Relaxed structures: Pnma K2SO4(001) on P42/mnm MgF2(100)

1 cell of K2SO4(001) on 3 of MgF2(100), with [010] along [01-1]; the film is strained by +4.3% and −4.6% in the plane and +0.4% along its normal. The learned potential PET-MAD placed the film on the substrate, for up to three pairs of terminations. DFT then relaxed up to 6 Å on each side of the interface, with the rest of the substrate held and the rest of the film rigid, and the same atoms of each slab alone.

The interface (48 F, 16 K, 24 Mg, 32 O and 8 S atoms), relaxed in r2SCAN+rVV10:
128
Lattice="3.0267 4.5863 0 -6.0533 4.5863 0 0 0 51.84" pbc="T T F"
F -0.001 1.638 6.595
F -3.028 6.224 6.595
F -0.001 6.224 6.595
Mg -1.514 2.237 7.577
Mg -4.541 6.823 7.577
Mg -1.514 6.823 7.577
F -3.027 3.308 8.424
F 0 3.308 8.424
F -3.027 7.894 8.424
F -4.541 5.539 9.037
F -1.514 5.539 9.037
F 1.513 5.539 9.037
Mg -0.001 0.003 9.915
Mg -3.027 4.589 9.915
Mg -0.001 4.589 9.915
F -4.54 3.659 10.803
F -1.514 3.66 10.803
F 1.513 3.66 10.803
F 0 1.375 11.325
F -3.027 5.961 11.325
F 0 5.961 11.325
Mg -1.513 2.293 12.225
Mg 1.513 2.293 12.225
Mg -1.513 6.88 12.225
F -3.027 3.198 13.13
F 0 3.198 13.13
F -3.027 7.784 13.13
F -4.54 5.491 13.613
F -1.513 5.491 13.613
F 1.513 5.491 13.613
Mg 0 0 14.518
Mg -3.027 4.586 14.518
Mg 0 4.586 14.518
F -4.54 3.682 15.423
F -1.513 3.682 15.423
F 1.513 3.682 15.423
F 0 1.388 15.907
F -3.027 5.975 15.907
F 0 5.975 15.907
Mg -1.513 2.293 16.811
Mg 1.513 2.293 16.811
Mg -1.513 6.88 16.811
F -3.027 3.198 17.716
F 0 3.198 17.716
F -3.027 7.784 17.716
F -4.54 5.491 18.2
F -1.513 5.491 18.2
F 1.513 5.491 18.2
Mg 0 0 19.105
Mg -3.027 4.586 19.105
Mg 0 4.586 19.105
F -4.543 3.64 19.97
F -1.507 3.666 20.015
F 1.512 3.665 19.984
F -3.045 5.936 20.537
F 0.029 5.934 20.542
F -0.013 1.37 20.552
Mg 1.492 2.351 21.416
Mg -1.505 6.844 21.385
Mg -1.504 2.305 21.481
F -3.061 3.266 22.218
F -2.993 7.846 22.221
F -0.002 3.287 22.347
F -4.559 5.604 22.829
F -1.5 5.649 22.957
F 1.505 5.595 23.001
Mg -3.033 4.59 23.588
Mg -3.026 9.121 23.656
Mg 0.024 4.52 24.004
F 1.668 3.567 24.584
F -1.662 3.738 24.57
F -4.528 4.063 24.721
O 0.193 5.486 25.811
K -3.094 3.437 26.736
S -0.421 5.083 27.113
O -0.507 3.616 27.198
O -1.751 5.731 27.221
K -3.825 7.641 27.165
O -4.913 5.042 27.796
O 0.43 5.571 28.226
S -4.551 4.976 29.226
O -3.341 4.138 29.447
K -0.97 2.427 29.47
O -4.293 6.355 29.731
O -5.673 4.38 29.99
K -1.609 6.276 30.186
K 1.425 3.904 31.481
O -1.223 3.92 31.917
O 0.464 6.5 31.917
O -0.237 1.755 32.508
K -4.067 4.618 32.452
S -1.443 2.611 32.585
O -2.788 7.082 32.755
O -1.816 2.884 33.998
S -3.158 7.345 34.17
O 1.689 3.614 34.255
K -0.53 5.339 34.303
O -3.376 6.031 34.827
O -2.038 8.037 34.842
K 0.044 1.467 35.366
K -2.983 3.761 36.372
O -0.35 3.74 36.908
O 0.988 5.746 36.9
K -3.557 7.631 37.434
O -1.338 5.907 37.489
S -0.131 5.051 37.569
O -4.842 5.173 37.739
O 0.241 4.784 38.983
O -3.266 4.044 39.231
S -4.471 4.903 39.152
K -1.038 2.32 39.287
O -4.248 6.213 39.816
O -2.565 8.796 39.822
K -1.619 6.214 40.35
K 1.377 3.929 41.372
O -1.261 3.926 41.992
O 0.426 6.505 41.983
O -0.221 1.761 42.371
K -4.05 4.632 42.395
S -1.431 2.584 42.609
O -2.867 7.16 42.707
O -1.675 2.746 44.066
S -3.13 7.365 44.164
K -0.674 5.403 44.26
O 1.71 3.627 44.35
O -3.334 6.034 44.779
O -1.955 8.028 44.762
K 0.187 1.29 45.231

The strained slab of Pnma K2SO4(001) alone (16 K, 32 O and 8 S atoms), relaxed in r2SCAN+rVV10:
56
Lattice="3.0267 4.5863 0 -6.0533 4.5863 0 0 0 32" pbc="T T F"
K -2.836 3.584 6.64
O -0.301 3.741 7.08
O 1.072 5.739 7.105
O -1.317 5.917 7.513
K -3.698 7.7 7.603
S -0.102 5.071 7.699
O -4.701 5.037 7.799
O 0.159 4.863 9.156
S -4.455 4.877 9.255
K -1.021 2.336 9.471
O -3.249 4.047 9.492
O -4.277 6.22 9.868
O -2.6 8.806 9.885
K -1.642 6.225 10.493
K 1.41 3.921 11.512
O -1.218 3.92 12.046
O 0.469 6.501 12.045
O -0.232 1.756 12.636
K -4.062 4.618 12.581
S -1.438 2.612 12.713
O -2.783 7.083 12.883
O -1.811 2.885 14.126
S -3.153 7.346 14.298
O 1.694 3.615 14.384
K -0.525 5.34 14.431
O -3.371 6.031 14.956
O -2.033 8.038 14.97
K 0.049 1.467 15.494
K -2.978 3.761 16.5
O -0.345 3.74 17.036
O 0.993 5.747 17.028
O -1.333 5.907 17.617
K -3.552 7.632 17.562
S -0.126 5.051 17.698
O -4.837 5.173 17.867
O 0.246 4.784 19.111
S -4.466 4.904 19.281
K -1.033 2.32 19.416
O -3.261 4.045 19.36
O -4.243 6.214 19.944
O -2.56 8.797 19.951
K -1.614 6.215 20.478
K 1.382 3.929 21.5
O -1.256 3.927 22.12
O 0.431 6.505 22.112
O -0.216 1.762 22.5
K -4.045 4.632 22.523
S -1.426 2.584 22.738
O -2.862 7.16 22.835
O -1.67 2.747 24.194
S -3.125 7.365 24.293
K -0.669 5.404 24.388
O 1.715 3.628 24.479
O -3.329 6.035 24.907
O -1.95 8.028 24.89
K 0.192 1.29 25.36
